Relaxed structures from a DFT study of interstitial H in amorphous In-Ga-Zn oxide (In:Ga:Zn = 3:2:1)

They can include metastable forms and reference structures, such as a clean host or a free molecule. Learned potentials proposed many of the starting structures, and made any amorphous part.

A periodic cell (Ga24HIn36O102Zn12, charge +1), relaxed in r2SCAN:
175
Lattice="13.0278 0 0 0 13.0278 0 0 0 13.0278" pbc="T T T"
Zn 0.73 8.618 0.047
O 11.714 1.341 0.132
Ga 2.725 5.574 0.221
O 7.582 5.948 0.184
O 8.837 0.977 0.302
O 8.502 10.131 0.25
In 6.272 10.971 0.274
In 3.785 0.831 0.351
O 7.025 2.933 0.375
O 9.788 7.894 0.641
H 12.34 1.04 0.843
O 4.423 6.073 0.797
O 4.001 2.976 0.933
In 12.793 5.073 0.937
Ga 10.339 9.749 0.868
O 10.879 11.507 1.047
O 5.736 12.882 1.133
Ga 2.847 10.55 1.218
In 7.664 8.198 1.293
O 1.096 10.012 1.313
In 10.336 2.431 1.455
O 1.779 4.695 1.459
O 0.334 12.847 1.508
Zn 7.502 4.489 1.606
In 7.369 1.197 1.804
O 3.514 8.694 1.902
O 11.677 3.838 2.043
Ga 2.65 3.132 2.21
O 9.289 5.506 2.168
O 6.539 10.151 2.227
O 3.129 0.722 2.333
In 12.578 11.058 2.333
O 1.054 2.285 2.394
O 12.412 6.603 2.377
O 8.577 2.86 2.548
Ga 4.891 6.059 2.598
In 10.444 7.282 2.637
O 11.163 9.428 2.613
O 3.876 11.101 2.65
Ga 1.359 0.505 2.926
O 5.885 7.629 2.93
Ga 4.964 9.424 2.905
O 11.196 1.329 3.01
O 6.146 4.789 2.998
O 8.591 8.238 3.166
In 4.846 12.916 3.224
O 8.413 12.873 3.18
O 6.151 1.553 3.519
Zn 2.722 7.85 3.529
In 12.557 2.891 3.718
O 3.502 6.113 3.766
O 1.155 11.667 3.819
Ga 10.127 0.137 3.875
O 3.461 3.171 3.882
In 9.174 4.329 3.926
Zn 7.568 11.214 3.872
O 11.369 11.78 4.151
In 12.832 6.39 4.412
In 5.55 3.351 4.461
O 0.688 4.516 4.521
In 7.241 7.425 4.53
O 1.116 8.021 4.497
O 4.016 9.226 4.511
Zn 2.9 11.07 4.477
O 0.59 1.093 4.674
O 11.045 4.094 4.718
O 5.885 11.745 4.743
O 11.045 7.604 4.773
In 10.736 9.746 4.797
Zn 7.776 1.355 4.919
O 3.576 12.922 5.029
In 2.639 4.678 5.121
O 7.603 3.593 5.229
O 8.711 6.085 5.228
O 8.906 10.673 5.177
O 9.602 1.001 5.416
In 12.937 12.198 5.512
In 2.186 1.229 6.034
O 6.843 8.898 6.014
O 12.517 10.212 6.114
O 4.474 4.054 6.207
In 1.255 9.055 6.221
Ga 5.184 12.922 6.173
O 6.382 1.263 6.261
In 4.866 9.676 6.333
O 6.337 6.263 6.399
Ga 11.442 4.322 6.475
Ga 7.774 4.99 6.515
O 12.352 5.969 6.633
O 2.448 6.141 6.644
In 10.182 6.977 6.644
O 2.781 10.395 6.567
Zn 10.555 1.406 7.008
O 12.073 2.721 7.049
O 1.862 2.987 7.149
Zn 4.428 5.96 7.085
O 10.209 9.072 7.083
In 8.382 10.261 7.145
O 1.09 12.764 7.166
O 9.873 4.886 7.279
O 3.826 0.837 7.389
O 5.128 11.463 7.408
Ga 6.754 7.761 7.613
Ga 0.965 6.264 7.736
Zn 7.211 1.991 7.822
O 4.809 7.921 7.758
O 0.506 8.127 7.896
In 3.87 2.993 7.961
O 8.465 7.055 8
Zn 11.85 9.548 7.971
O 7.457 4.093 8.072
In 3.075 11.951 8.093
O 11.235 12.951 8.127
O 9.075 1.806 8.293
Ga 0.33 3.085 8.334
O 7.953 11.905 8.422
O 7.086 9.343 8.61
O 4.376 4.973 8.901
O 5.671 2.302 9.039
O 0.671 4.862 8.954
In 9.344 3.827 9.15
In 0.024 12.729 9.116
In 6.116 11.104 9.35
In 9.507 12.952 9.335
O 2.462 7.104 9.39
Ga 4.016 8.195 9.414
O 12.388 10.62 9.405
O 11.335 3.701 9.619
O 4.059 9.976 9.586
O 0.257 1.849 9.777
O 3.138 2.314 9.824
In 6.281 4.306 9.778
O 1.903 12.101 9.754
Ga 8.633 7.061 9.852
Zn 0.933 8.259 9.918
O 4.601 12.466 10.066
Ga 4.621 1.256 10.17
O 6.944 6.405 10.193
O 12.249 7.447 10.187
Ga 3.429 5.74 10.296
In 12.122 5.426 10.514
O 9.728 5.735 10.541
O 7.912 3.222 10.613
O 9.238 8.527 10.794
O 9.762 11.474 10.93
O 9.988 1.198 10.989
O 4.478 7.206 10.981
In 3.08 11.037 11.111
In 1.708 2.912 11.158
Ga 12.659 10.487 11.198
In 11.622 2.464 11.279
O 1.333 9.626 11.292
O 6.867 10.879 11.298
Ga 8.564 10.138 11.377
O 5.419 4.739 11.646
O 2.656 4.757 11.587
Zn 10.973 7.908 11.614
O 12.685 12.307 11.604
O 5.051 1.637 11.905
O 13.021 3.924 11.908
Ga 6.282 6.459 11.936
Ga 8.488 2.399 12.104
O 1.874 1.442 12.547
O 11.864 9.408 12.519
In 10.4 12.714 12.51
O 9.936 3.501 12.63
O 11.611 6.133 12.551
Ga 5.335 3.289 12.746
O 2.059 7.261 12.833
O 6.207 8.149 12.829
O 4.216 10.193 12.816
Ga 0.926 12.934 12.798
In 9.604 5.605 12.852
O 2.575 12.029 12.95
In 4.075 8.085 12.965

A periodic cell (Ga24HIn36O102Zn12, charge +1), relaxed in HSE06:
175
Lattice="13.0278 0 0 0 13.0278 0 0 0 13.0278" pbc="T T T"
Zn 0.753 8.641 0.023
O 11.702 1.336 0.134
O 7.602 5.835 0.137
Ga 2.72 5.597 0.19
O 8.557 10.158 0.243
In 6.206 11.034 0.234
O 8.841 0.987 0.331
In 3.754 0.851 0.357
O 7.009 2.896 0.38
O 9.77 7.9 0.652
H 12.334 1.04 0.833
O 4.407 6.073 0.802
Ga 10.375 9.745 0.847
O 3.97 2.987 0.902
In 12.772 5.104 0.942
O 10.931 11.498 1.019
O 5.739 12.913 1.14
Ga 2.855 10.553 1.197
In 7.666 8.334 1.294
O 1.101 10.036 1.292
O 1.755 4.733 1.423
In 10.342 2.449 1.457
O 0.349 12.861 1.511
Zn 7.503 4.481 1.6
In 7.381 1.205 1.829
O 3.505 8.699 1.886
O 11.693 3.84 2.028
O 6.473 10.084 2.059
Ga 2.633 3.19 2.178
O 9.291 5.517 2.189
O 3.134 0.708 2.332
In 12.591 11.071 2.324
O 1.07 2.307 2.401
O 12.373 6.609 2.394
O 8.588 2.871 2.553
Ga 4.89 6.076 2.597
In 10.414 7.299 2.635
O 11.175 9.447 2.617
O 3.89 11.111 2.619
Ga 1.368 0.528 2.921
Ga 4.957 9.425 2.875
O 11.219 1.366 3.011
O 6.133 4.794 2.979
O 5.864 7.636 2.978
O 8.577 8.264 3.166
In 4.851 12.926 3.212
O 8.462 12.902 3.199
O 6.152 1.561 3.534
Zn 2.725 7.866 3.53
In 12.57 2.918 3.704
O 3.466 3.232 3.827
O 3.497 6.129 3.76
O 1.158 11.652 3.811
Ga 10.166 0.193 3.895
In 9.175 4.351 3.925
Zn 7.664 11.4 4.136
O 11.373 11.801 4.157
In 5.528 3.374 4.419
In 12.812 6.408 4.409
O 0.682 4.539 4.513
In 7.247 7.449 4.527
O 1.125 8.002 4.523
O 4.02 9.27 4.498
Zn 2.92 11.078 4.451
O 0.619 1.084 4.665
O 11.034 4.086 4.714
O 5.887 11.764 4.716
O 11.017 7.619 4.776
In 10.761 9.752 4.79
Zn 7.8 1.468 4.965
O 3.59 12.923 5.026
In 2.636 4.693 5.09
O 7.587 3.605 5.211
O 8.683 6.09 5.234
O 8.966 10.652 5.308
O 9.624 1.039 5.429
In 12.96 12.179 5.485
O 6.832 8.885 6.021
In 2.18 1.195 6.051
O 12.51 10.204 6.102
O 4.451 4.013 6.186
In 1.246 9.062 6.221
Ga 5.188 12.912 6.172
O 6.429 1.199 6.301
In 4.853 9.643 6.34
O 6.317 6.242 6.412
Ga 11.429 4.324 6.467
Ga 7.752 4.986 6.518
O 12.332 5.974 6.606
O 2.439 6.095 6.648
In 10.161 6.966 6.64
O 2.778 10.374 6.576
Zn 10.558 1.406 7.047
O 12.062 2.739 7.06
Zn 4.414 5.93 7.091
O 1.075 12.739 7.15
O 1.862 2.941 7.158
O 10.23 9.015 7.159
O 9.865 4.889 7.275
In 8.437 10.19 7.255
O 3.824 0.814 7.386
O 5.13 11.437 7.391
Ga 6.734 7.741 7.601
Ga 0.94 6.246 7.706
O 4.797 7.914 7.754
Zn 7.199 1.965 7.867
O 0.524 8.113 7.884
In 3.86 2.978 7.959
O 8.443 7.053 7.999
Zn 11.886 9.503 7.994
O 7.459 4.077 8.073
In 3.087 11.928 8.077
O 11.235 12.972 8.18
O 9.065 1.789 8.325
Ga 0.336 3.072 8.326
O 7.984 11.846 8.484
O 7.057 9.314 8.623
O 0.628 4.856 8.922
O 4.38 4.948 8.899
O 5.65 2.299 9.05
In 0.032 12.722 9.115
In 9.33 3.818 9.151
O 2.486 7.095 9.391
Ga 4.03 8.187 9.421
O 12.378 10.63 9.404
In 6.111 11.087 9.352
In 9.513 12.952 9.366
O 11.295 3.695 9.648
O 4.067 9.966 9.592
O 1.913 12.086 9.719
O 0.249 1.851 9.773
O 3.123 2.307 9.82
In 6.282 4.292 9.776
Ga 8.618 7.063 9.85
Zn 0.957 8.216 9.931
O 4.608 12.455 10.052
Ga 4.598 1.243 10.168
O 6.949 6.37 10.197
O 12.27 7.416 10.182
Ga 3.452 5.733 10.296
In 12.108 5.408 10.51
O 9.737 5.766 10.542
O 7.909 3.22 10.619
O 9.225 8.543 10.772
O 9.974 1.203 11.018
O 4.493 7.196 10.975
O 9.76 11.493 10.956
In 3.064 11.029 11.09
In 1.698 2.911 11.155
Ga 12.656 10.493 11.19
In 11.615 2.455 11.281
O 1.326 9.633 11.269
O 6.865 10.873 11.306
Ga 8.572 10.15 11.389
O 5.402 4.712 11.636
O 2.638 4.763 11.568
Zn 10.967 7.903 11.569
O 12.711 12.306 11.595
O 5.018 1.615 11.905
O 13.01 3.917 11.885
Ga 6.308 6.407 11.944
Ga 8.489 2.406 12.119
O 1.859 1.444 12.538
O 11.604 6.128 12.549
O 11.863 9.392 12.491
In 10.375 12.724 12.537
O 9.93 3.504 12.645
Ga 5.332 3.265 12.737
In 9.607 5.61 12.844
O 2.088 7.289 12.806
O 6.234 8.071 12.836
O 4.195 10.179 12.78
Ga 0.931 12.928 12.799
O 2.59 12.037 12.927
In 4.114 8.077 12.963

A periodic cell (Ga24HIn36O102Zn12, charge +1), relaxed in r2SCAN:
175
Lattice="13.0278 0 0 0 13.0278 0 0 0 13.0278" pbc="T T T"
Zn 0.772 8.593 0.043
O 8.928 0.965 0.229
Ga 2.755 5.542 0.203
O 7.583 5.9 0.175
O 8.525 10.119 0.221
In 3.653 0.796 0.325
O 7.034 2.856 0.324
In 6.248 10.974 0.26
O 9.771 7.864 0.638
O 4.446 6.055 0.775
Ga 10.327 9.711 0.821
O 3.989 2.941 0.923
In 12.804 5.08 0.897
O 10.659 11.626 1.063
O 5.788 12.877 1.134
Ga 2.833 10.629 1.186
In 10.514 2.302 1.339
In 7.654 8.182 1.296
O 1.785 4.684 1.444
O 1.153 9.889 1.381
Zn 7.518 4.409 1.556
H 9.905 11.928 1.633
O 0.348 12.676 1.639
In 7.471 1.142 1.762
O 3.555 8.65 1.906
O 11.694 3.826 1.996
O 9.286 5.52 2.149
Ga 2.645 3.118 2.195
O 6.551 10.116 2.191
O 3.139 0.693 2.352
O 1.062 2.24 2.359
O 8.693 2.812 2.436
O 12.406 6.604 2.36
O 11.153 9.474 2.549
In 12.707 10.91 2.465
Ga 4.92 6.036 2.575
In 10.439 7.277 2.634
O 3.901 11.086 2.631
O 8.664 12.622 2.844
Ga 1.367 0.475 2.947
O 6.146 4.722 2.938
O 5.927 7.595 2.922
Ga 4.975 9.408 2.884
O 11.231 1.32 3.033
O 8.613 8.276 3.167
In 4.894 12.915 3.184
O 6.284 1.523 3.51
Zn 2.739 7.832 3.507
In 12.583 2.889 3.681
In 9.213 4.284 3.841
O 3.534 6.095 3.755
Zn 7.619 11.207 3.793
Ga 10.152 0.115 3.856
O 3.462 3.135 3.87
O 1.184 11.561 3.929
O 11.392 11.752 4.167
In 5.548 3.32 4.421
In 12.847 6.388 4.387
O 0.711 4.514 4.479
In 7.268 7.436 4.53
O 1.132 8.02 4.477
O 4.057 9.227 4.513
Zn 2.965 11.039 4.482
O 0.621 1.057 4.662
O 11.062 4.085 4.681
O 11.062 7.629 4.749
O 5.986 11.814 4.688
In 10.715 9.748 4.831
Zn 7.764 1.482 5
O 3.622 12.892 5.013
In 2.656 4.663 5.105
O 7.633 3.591 5.173
O 8.733 6.076 5.187
O 8.899 10.689 5.169
O 9.537 0.941 5.368
In 12.937 12.183 5.552
In 2.218 1.198 6.016
O 6.846 8.887 6.03
O 12.5 10.194 6.139
Ga 5.213 12.898 6.146
O 4.492 4.045 6.182
In 1.244 9.057 6.206
O 6.312 1.327 6.26
Ga 11.435 4.315 6.44
O 6.358 6.26 6.385
In 4.843 9.607 6.377
Ga 7.798 4.979 6.476
O 12.345 5.962 6.595
O 2.461 6.136 6.62
In 10.178 6.972 6.618
O 2.79 10.352 6.607
Zn 10.552 1.409 6.937
O 12.074 2.709 6.991
O 1.87 2.982 7.098
Zn 4.445 5.943 7.072
O 10.184 9.066 7.065
In 8.339 10.258 7.122
O 9.857 4.872 7.233
O 1.1 12.764 7.168
O 3.829 0.818 7.383
O 5.141 11.435 7.373
Ga 6.77 7.739 7.629
Ga 0.972 6.255 7.701
Zn 7.167 2.008 7.832
O 4.823 7.892 7.79
In 3.87 2.983 7.937
O 0.497 8.106 7.875
O 7.433 4.096 8.036
O 8.481 7.042 8.007
Zn 11.826 9.525 7.982
O 11.222 12.935 8.044
In 3.089 11.938 8.108
O 9.054 1.82 8.183
Ga 0.335 3.08 8.281
O 7.891 11.917 8.367
O 7.082 9.333 8.624
O 0.672 4.859 8.912
O 4.367 4.964 8.884
O 5.651 2.306 9.053
In 9.331 3.817 9.105
In 0 12.728 9.089
In 9.463 12.96 9.227
In 6.084 11.088 9.348
O 2.46 7.109 9.383
Ga 4.015 8.199 9.441
O 12.369 10.613 9.401
O 11.333 3.731 9.538
O 4.029 9.98 9.626
O 0.235 1.848 9.72
O 1.857 12.064 9.729
O 3.099 2.303 9.789
In 6.276 4.317 9.764
Ga 8.636 7.051 9.864
Zn 0.928 8.258 9.89
O 4.557 12.462 10.01
Ga 4.579 1.248 10.152
O 6.943 6.398 10.2
O 12.23 7.484 10.182
Ga 3.414 5.733 10.277
In 12.1 5.454 10.477
O 9.741 5.73 10.535
O 7.913 3.241 10.575
O 9.909 1.249 10.835
O 9.24 8.527 10.79
O 9.72 11.48 10.839
O 4.476 7.18 10.984
In 1.675 2.92 11.124
In 3.007 11.088 11.15
In 11.59 2.502 11.2
Ga 12.667 10.495 11.194
O 1.295 9.595 11.311
Ga 8.551 10.14 11.349
O 6.852 10.876 11.291
O 2.674 4.73 11.569
O 5.426 4.689 11.649
Zn 10.972 7.924 11.624
O 12.606 12.285 11.615
O 13.009 3.983 11.843
O 4.969 1.578 11.903
Ga 6.269 6.419 11.95
Ga 8.51 2.397 12.055
In 10.459 12.773 12.298
O 11.612 6.165 12.54
O 1.778 1.488 12.56
O 9.964 3.489 12.588
O 11.798 9.491 12.55
Ga 5.328 3.219 12.73
O 2.075 7.224 12.812
O 6.21 8.125 12.822
O 4.195 10.2 12.807
O 11.844 1.312 12.928
In 9.615 5.586 12.856
Ga 0.471 0.28 12.961
In 4.076 8.085 12.965
O 2.479 12.06 12.968

A periodic cell (Ga24HIn36O102Zn12, charge +1), relaxed in HSE06:
175
Lattice="13.0278 0 0 0 13.0278 0 0 0 13.0278" pbc="T T T"
Zn 0.811 8.622 0.015
O 7.605 5.809 0.138
O 8.933 0.978 0.245
Ga 2.755 5.565 0.177
O 8.555 10.13 0.226
In 3.6 0.821 0.318
O 7.016 2.826 0.322
In 6.22 11.018 0.254
O 9.765 7.875 0.655
O 4.439 6.05 0.785
Ga 10.359 9.713 0.814
O 3.944 2.953 0.878
In 12.787 5.106 0.906
O 10.669 11.633 1.058
Ga 2.862 10.635 1.17
O 5.821 12.889 1.152
In 10.504 2.317 1.341
In 7.67 8.277 1.304
O 1.766 4.728 1.415
O 1.177 9.91 1.361
Zn 7.513 4.399 1.55
H 9.925 11.925 1.633
O 0.375 12.679 1.645
In 7.481 1.147 1.776
O 3.57 8.654 1.908
O 11.708 3.821 1.975
O 6.542 10.107 2.138
Ga 2.635 3.184 2.169
O 9.295 5.527 2.167
O 3.147 0.682 2.344
O 1.078 2.273 2.361
O 8.691 2.824 2.436
O 12.379 6.602 2.382
O 11.179 9.493 2.546
In 12.74 10.906 2.464
Ga 4.925 6.056 2.579
In 10.423 7.285 2.636
O 3.922 11.095 2.612
Ga 1.381 0.515 2.931
O 6.141 4.734 2.93
Ga 4.983 9.418 2.879
O 8.686 12.646 2.866
O 11.245 1.347 3.03
O 5.925 7.608 2.954
O 8.611 8.291 3.17
In 4.902 12.928 3.171
O 6.275 1.542 3.512
Zn 2.754 7.85 3.522
In 12.585 2.915 3.663
O 3.476 3.199 3.816
In 9.201 4.296 3.842
O 3.542 6.112 3.76
Ga 10.179 0.143 3.862
Zn 7.657 11.265 3.852
O 1.185 11.498 3.939
O 11.398 11.763 4.175
In 5.541 3.341 4.395
In 12.839 6.405 4.39
O 0.705 4.53 4.475
In 7.276 7.453 4.529
O 1.15 7.999 4.516
O 4.072 9.262 4.517
Zn 2.989 11.048 4.465
O 0.66 1.035 4.644
O 11.044 4.068 4.673
O 11.044 7.646 4.748
O 5.991 11.837 4.658
In 10.724 9.756 4.834
Zn 7.762 1.502 5.012
O 3.63 12.896 5.009
In 2.657 4.676 5.079
O 7.621 3.606 5.165
O 8.712 6.088 5.194
O 8.911 10.663 5.21
O 9.547 0.96 5.364
In 12.963 12.159 5.522
In 2.212 1.164 6.037
O 6.835 8.873 6.032
O 12.491 10.189 6.138
Ga 5.219 12.88 6.136
O 4.469 4.008 6.169
In 1.234 9.071 6.216
O 6.337 1.279 6.283
Ga 11.413 4.317 6.427
O 6.347 6.245 6.404
In 4.832 9.582 6.397
Ga 7.785 4.978 6.48
O 12.317 5.965 6.565
O 2.451 6.086 6.63
In 10.157 6.973 6.609
O 2.79 10.331 6.634
Zn 10.543 1.399 6.957
O 12.051 2.724 6.999
O 1.864 2.936 7.111
Zn 4.436 5.918 7.082
O 10.186 9.046 7.09
O 9.843 4.878 7.227
In 8.351 10.226 7.155
O 1.081 12.742 7.152
O 3.823 0.797 7.384
O 5.146 11.416 7.36
Ga 6.763 7.725 7.623
Ga 0.937 6.236 7.666
O 4.82 7.886 7.796
Zn 7.149 1.991 7.855
In 3.855 2.971 7.939
O 0.505 8.087 7.864
O 7.433 4.085 8.039
O 8.474 7.047 8.014
Zn 11.832 9.518 7.99
In 3.108 11.921 8.108
O 11.216 12.951 8.088
O 9.038 1.8 8.201
Ga 0.329 3.07 8.271
O 7.914 11.876 8.4
O 7.061 9.323 8.615
O 0.622 4.855 8.878
O 4.371 4.943 8.888
O 5.63 2.306 9.063
In 9.315 3.792 9.094
In 0.008 12.725 9.074
In 9.463 12.955 9.247
O 2.492 7.113 9.399
O 12.357 10.629 9.402
In 6.09 11.077 9.353
Ga 4.038 8.195 9.458
O 11.29 3.731 9.561
O 4.047 9.973 9.642
O 0.22 1.849 9.712
O 1.862 12.051 9.706
O 3.086 2.299 9.794
In 6.277 4.307 9.765
Ga 8.631 7.052 9.869
Zn 0.946 8.224 9.894
O 4.564 12.455 9.989
Ga 4.562 1.239 10.151
O 6.954 6.369 10.208
O 12.25 7.459 10.192
Ga 3.439 5.734 10.282
In 12.08 5.443 10.476
O 7.913 3.239 10.576
O 9.756 5.765 10.555
O 9.228 8.538 10.783
O 9.897 1.248 10.85
O 9.705 11.495 10.859
O 4.503 7.171 10.991
In 1.66 2.922 11.118
In 3.006 11.082 11.136
In 11.574 2.501 11.2
Ga 12.664 10.505 11.188
O 1.29 9.609 11.287
O 6.847 10.867 11.305
Ga 8.552 10.146 11.364
O 2.655 4.739 11.553
O 5.415 4.665 11.641
Zn 10.967 7.919 11.601
O 12.592 12.283 11.636
O 12.995 3.976 11.818
O 4.937 1.552 11.906
Ga 6.294 6.377 11.96
Ga 8.507 2.404 12.064
In 10.439 12.781 12.309
O 1.738 1.48 12.541
O 11.798 9.485 12.531
O 9.957 3.491 12.597
O 11.608 6.159 12.551
Ga 5.321 3.194 12.72
O 2.117 7.256 12.795
O 6.244 8.062 12.847
O 4.21 10.182 12.795
O 11.818 1.318 12.93
In 9.621 5.585 12.855
O 2.531 12.056 12.947
Ga 0.423 0.298 12.969
In 4.121 8.078 12.978

A periodic cell (Ga24HIn36O102Zn12, charge +1), relaxed in r2SCAN:
175
Lattice="13.0278 0 0 0 13.0278 0 0 0 13.0278" pbc="T T T"
O 7.612 6.076 0.1
Ga 2.793 5.572 0.186
O 8.534 10.138 0.24
In 6.23 10.96 0.237
In 3.716 0.864 0.284
O 8.981 1.013 0.324
O 7.136 2.984 0.468
O 9.813 7.893 0.631
O 4.465 6.105 0.805
Ga 10.384 9.768 0.84
O 4.004 3.03 0.87
In 12.824 5.089 0.872
O 10.988 11.51 1.01
O 5.764 12.878 1.088
In 7.696 8.209 1.23
Ga 2.8 10.688 1.177
In 10.626 2.264 1.314
O 1.131 9.945 1.299
Zn 7.4 4.704 1.507
O 1.813 4.776 1.455
In 7.422 1.155 1.724
O 0.52 12.682 1.705
O 3.507 8.699 1.93
O 11.688 3.85 1.976
O 9.197 5.481 2.122
Ga 2.724 3.245 2.197
O 6.521 10.163 2.218
O 3.188 0.821 2.315
O 1.08 2.447 2.383
O 12.363 6.552 2.375
In 12.664 10.925 2.414
Ga 4.899 6.06 2.625
In 10.431 7.297 2.62
O 11.143 9.414 2.605
O 3.871 11.148 2.624
O 8.867 2.645 2.742
Ga 1.422 0.726 2.842
O 5.885 7.639 2.941
Ga 4.947 9.412 2.889
O 6.161 4.773 2.983
O 8.493 12.768 3.043
O 11.281 1.321 3.067
O 8.572 8.264 3.134
In 4.88 12.954 3.173
O 6.225 1.571 3.402
H 9.161 2.112 3.503
Zn 2.684 7.851 3.496
In 12.534 2.97 3.695
Zn 7.619 11.06 3.686
Ga 10.178 0.052 3.809
O 3.505 6.127 3.774
O 3.541 3.206 3.858
In 9.093 4.469 3.933
O 11.396 11.735 4.125
O 1.036 10.906 4.222
In 12.792 6.338 4.407
Zn 2.925 11.04 4.444
In 5.652 3.28 4.526
O 4.06 9.3 4.528
O 0.723 0.902 4.575
O 0.696 4.478 4.567
In 7.217 7.521 4.553
O 1.147 7.864 4.555
O 11.006 4.188 4.663
O 6.174 12.08 4.697
O 11.043 7.621 4.764
In 10.692 9.735 4.807
Zn 7.579 0.667 4.864
O 3.602 12.851 4.996
In 2.678 4.667 5.114
O 8.86 10.652 5.126
O 8.698 6.212 5.245
O 9.489 0.912 5.307
O 7.616 3.749 5.255
In 12.92 12.134 5.53
In 2.186 1.164 6.044
In 1.093 9.228 6.04
O 6.776 8.942 6.06
O 6.272 1.389 6.157
O 4.494 4.019 6.227
O 12.296 10.241 6.241
Ga 5.147 12.941 6.186
Ga 11.392 4.316 6.444
O 6.301 6.319 6.419
In 4.734 9.562 6.454
Ga 7.774 5.098 6.557
O 12.307 5.959 6.612
O 2.482 6.049 6.678
In 10.19 6.996 6.655
O 2.742 10.309 6.703
Zn 10.467 1.373 6.911
O 12.03 2.696 6.959
O 1.842 2.928 7.128
Zn 4.434 5.931 7.112
O 10.098 9.055 7.121
In 8.303 10.274 7.111
O 1.048 12.749 7.161
O 9.837 4.894 7.253
O 3.808 0.8 7.384
O 5.132 11.44 7.356
Zn 7.18 2.109 7.68
Ga 0.951 6.302 7.659
Ga 6.735 7.77 7.672
O 0.504 8.152 7.77
O 4.795 7.897 7.852
In 3.842 2.986 7.966
O 8.434 7.014 8.001
Zn 11.745 9.516 8.029
O 7.429 4.144 8.085
In 3.068 11.904 8.111
O 11.187 12.981 8.114
O 9.024 1.833 8.206
Ga 0.287 3.086 8.27
O 7.893 11.94 8.36
O 7.084 9.351 8.651
O 0.655 4.873 8.88
O 4.353 4.963 8.927
O 5.68 2.317 9.007
In 9.32 3.821 9.128
In 13.011 12.716 9.104
In 6.092 11.114 9.347
In 9.437 12.987 9.291
O 2.426 7.154 9.394
O 12.393 10.587 9.415
Ga 3.967 8.242 9.476
O 11.325 3.707 9.553
O 4.042 10.023 9.627
O 0.252 1.859 9.721
O 1.873 12.128 9.731
O 3.157 2.292 9.84
In 6.261 4.316 9.797
Zn 0.866 8.346 9.771
Ga 8.616 7.062 9.852
O 12.2 7.468 10.075
O 4.6 12.492 10.058
Ga 4.673 1.276 10.173
O 6.904 6.453 10.164
Ga 3.363 5.774 10.259
In 12.135 5.443 10.443
O 9.713 5.728 10.523
O 7.913 3.258 10.641
O 9.229 8.529 10.79
O 9.91 1.24 10.933
O 9.733 11.503 10.882
O 4.447 7.207 11.009
In 1.702 2.923 11.126
In 3.007 11.12 11.14
In 11.644 2.455 11.197
Ga 12.705 10.491 11.211
O 1.35 9.603 11.251
O 6.871 10.892 11.287
Ga 8.568 10.153 11.364
O 2.686 4.749 11.564
Zn 10.986 7.923 11.558
O 12.692 12.291 11.577
O 5.489 4.743 11.697
O -0.001 3.975 11.837
O 5.115 1.643 11.919
Ga 6.229 6.532 11.899
Ga 8.6 2.395 12.066
In 10.508 12.701 12.428
O 11.634 6.165 12.496
O 11.885 9.386 12.495
O 1.807 1.538 12.608
O 10.015 3.502 12.627
Ga 5.427 3.28 12.777
In 9.633 5.601 12.794
O 2.077 7.245 12.818
O 6.171 8.231 12.826
O 4.165 10.243 12.822
O 11.929 1.271 12.94
O 2.48 12.13 12.943
Ga 0.584 0.204 12.952
In 4.037 8.129 12.995
Zn 0.753 8.598 13.019
